Relaxed point defects in GaSi2Be2N5 (P21)

Each is one defect in a periodic cell, named by the atoms that it adds and removes. Nearby atoms may have rearranged, and its site needn't be the most stable one. Unless it was free, the lattice is the bulk crystal's, which may come from another functional.

One interstitial H atom (Be16Ga8HN40Si16, net moment 1 μB), relaxed in r2SCAN with the lattice free:
81
Lattice="5.8759 4.7826 0.0011 -5.8764 4.7832 0.0016 16.1593 0.0028 12.7466" pbc="T T T"
Ga 0.016 2.415 0.888
Ga 2.921 2.42 0.9
Ga 0.003 7.191 0.897
Ga 2.931 7.196 0.907
N -2.921 4.329 0.985
N -0.037 4.346 1.008
N 5.867 4.32 1.001
N 2.983 4.353 0.99
Si -1.482 4.828 1.848
Be 1.466 4.833 1.85
Si 4.427 4.828 1.848
Be 7.344 4.816 1.847
N 1.462 1.745 1.925
N 4.402 1.772 1.883
N 1.461 6.549 1.909
N 4.42 6.555 1.884
Be 4.405 2.394 3.507
Si 7.345 2.386 3.517
N 1.497 4.154 3.516
N 4.388 4.208 3.478
N 7.372 4.153 3.523
Be 4.408 7.178 3.508
Si 7.345 7.166 3.522
N 4.379 8.992 3.48
N 5.901 1.811 4.328
Be 0.004 4.771 4.317
Si 2.938 4.78 4.312
Be 5.883 4.77 4.321
Si 8.811 4.78 4.318
N 2.91 6.552 4.309
N 5.9 6.597 4.334
N 8.786 6.553 4.316
Si 5.872 2.383 5.972
Be 8.818 2.376 5.97
N 2.969 4.203 5.955
N 5.848 4.156 5.992
N 8.846 4.202 5.959
N 11.724 4.157 5.992
Si 5.871 7.168 5.975
Be 8.819 7.159 5.973
N 7.313 1.811 6.799
N 10.31 1.765 6.763
Si 4.41 4.775 6.781
Be 7.341 4.767 6.785
Si 10.287 4.775 6.784
Be 13.216 4.768 6.785
N 10.311 6.548 6.766
N 7.312 6.594 6.8
Be 10.277 2.378 8.436
Si 13.221 2.388 8.44
N 7.374 4.159 8.444
N 10.258 4.203 8.427
N 13.25 4.16 8.445
Be 10.28 7.16 8.441
Si 13.22 7.169 8.444
N 10.258 8.985 8.425
Be 5.877 4.787 9.233
Si 8.814 4.775 9.238
Si 14.691 4.775 9.238
N 8.784 6.544 9.234
N 14.666 6.544 9.233
N 11.776 1.814 9.277
Be 11.753 4.784 9.251
N 11.776 6.597 9.283
N 8.819 4.148 10.845
N 14.702 4.148 10.845
Si 11.749 2.429 10.911
Be 14.688 2.426 10.903
N 11.749 4.153 10.872
N 17.626 4.163 10.855
Si 11.749 7.209 10.923
Be 14.697 7.209 10.904
N 16.151 1.907 11.728
N 13.225 6.698 11.747
N 13.197 1.945 11.77
Ga 19.114 4.818 11.846
N 16.177 6.72 11.755
Ga 10.275 4.787 11.861
Ga 13.234 4.792 11.85
Ga 16.148 4.812 11.857
H 17.63 3.207 12.738
